Relaxed crystal structures

BiNbO4 (P213), relaxed in r2SCAN:
{"group": "P2_13", "cell": {"a": 7.252}, "sites": [["Bi", "4a", 0.8416, 0.8416, 0.8416], ["Nb", "4a", 0.1685, 0.1685, 0.1685], ["O", "4a", 0.3148, 0.3148, 0.3148], ["O", "12b", 0.8711, 0.7853, 0.5539]]}

BiNbO4 (P3), relaxed in r2SCAN:
{"group": "P3", "cell": {"a": 6.082, "c": 3.928}, "sites": [["Nb", "1a", 0, 0, 0], ["O", "1a", 0, 0, 0.5259], ["Bi", "1b", "1/3", "2/3", 0.3573], ["O", "3d", 0.2224, 0.3557, 0.0294]]}

BiNbO4 (P63), relaxed in r2SCAN:
{"group": "P6_3", "cell": {"a": 5.664, "c": 7.977}, "sites": [["Nb", "2a", 0, 0, 0], ["O", "2a", 0, 0, 0.2685], ["Bi", "2b", "1/3", "2/3", 0.1808], ["O", "6c", 0.3033, 0.3554, 0.0248]]}

BiNbO4 (P21), relaxed in r2SCAN:
{"group": "P2_1", "cell": {"a": 5.845, "b": 7.634, "c": 5.56, "beta": 122.07}, "sites": [["Nb", "2a", 0.0148, 0, -0.0146], ["O", "2a", -0.0093, 0.2646, 0.1211], ["Bi", "2a", 0.6605, 0.1865, 0.2524], ["O", "2a", 0.3758, 0.0083, 0.2758], ["O", "2a", 0.9729, 0.1028, 0.6602], ["O", "2a", 0.7269, 0.9736, 0.0531]]}

BiNbO4 (Cc), relaxed in r2SCAN:
{"group": "Cc", "cell": {"a": 12.767, "b": 5.875, "c": 7.643, "beta": 123.79}, "sites": [["Bi", "4a", 0, 0.0593, 0], ["Nb", "4a", 0.1567, 0.4895, 0.8473], ["O", "4a", 0.061, 0.2382, 0.2919], ["O", "4a", 0.0806, 0.2197, 0.7024], ["O", "4a", 0.1446, 0.4005, 0.0751], ["O", "4a", 0.3316, 0.4963, 0.498]]}

BiNbO4 (Cc), relaxed in r2SCAN:
{"group": "Cc", "cell": {"a": 10.311, "b": 5.623, "c": 7.554, "beta": 94.47}, "sites": [["Bi", "4a", 0, 0.0403, 0], ["Nb", "4a", 0.8392, 0.5031, 0.7039], ["O", "4a", 0.8573, 0.3787, 0.9435], ["O", "4a", 0.8756, 0.1999, 0.6144], ["O", "4a", 0.9611, 0.2465, 0.253], ["O", "4a", 0.6655, 0.414, 0.1902]]}

BiNbO4 (C2221), relaxed in r2SCAN:
{"group": "C222_1", "cell": {"a": 9.184, "b": 6.048, "c": 7.786}, "sites": [["Nb", "4a", 0.3534, 0, 0], ["Bi", "4b", 0, 0.009, 0.25], ["O", "8c", 0.2407, 0.0674, 0.1835], ["O", "8c", 0.4684, 0.252, 0.952]]}

BiNbO4 (Cc), relaxed in r2SCAN:
{"group": "Cc", "cell": {"a": 10.026, "b": 6.28, "c": 7.647, "beta": 112.04}, "sites": [["Bi", "4a", 0, 0.0235, 0], ["Nb", "4a", 0.9212, 0.4951, 0.7065], ["O", "4a", 0.9483, 0.4336, 0.9732], ["O", "4a", 0.9942, 0.224, 0.2878], ["O", "4a", 0.0109, 0.2255, 0.7142], ["O", "4a", 0.7241, 0.5353, 0.1074]]}

BiNbO4 (Imm2), relaxed in r2SCAN:
{"group": "Imm2", "cell": {"a": 4.02, "b": 7.497, "c": 6.508}, "sites": [["Bi", "2a", 0, 0, 0], ["Nb", "2b", 0, 0.5, 0.0737], ["O", "2a", 0, 0, 0.649], ["O", "2b", 0, 0.5, 0.3779], ["O", "4d", 0, 0.301, 0.9147]]}

BiNbO4 (Cmc21), relaxed in r2SCAN:
{"group": "Cmc2_1", "cell": {"a": 3.95, "b": 11.087, "c": 7.879}, "sites": [["Bi", "4a", 0, 0.2289, 0], ["Nb", "4a", 0, 0.4891, 0.3012], ["O", "4a", 0, 0.0348, 0.8404], ["O", "4a", 0, 0.3191, 0.3942], ["O", "4a", 0, 0.3403, 0.7745], ["O", "4a", 0, 0.4494, 0.0731]]}
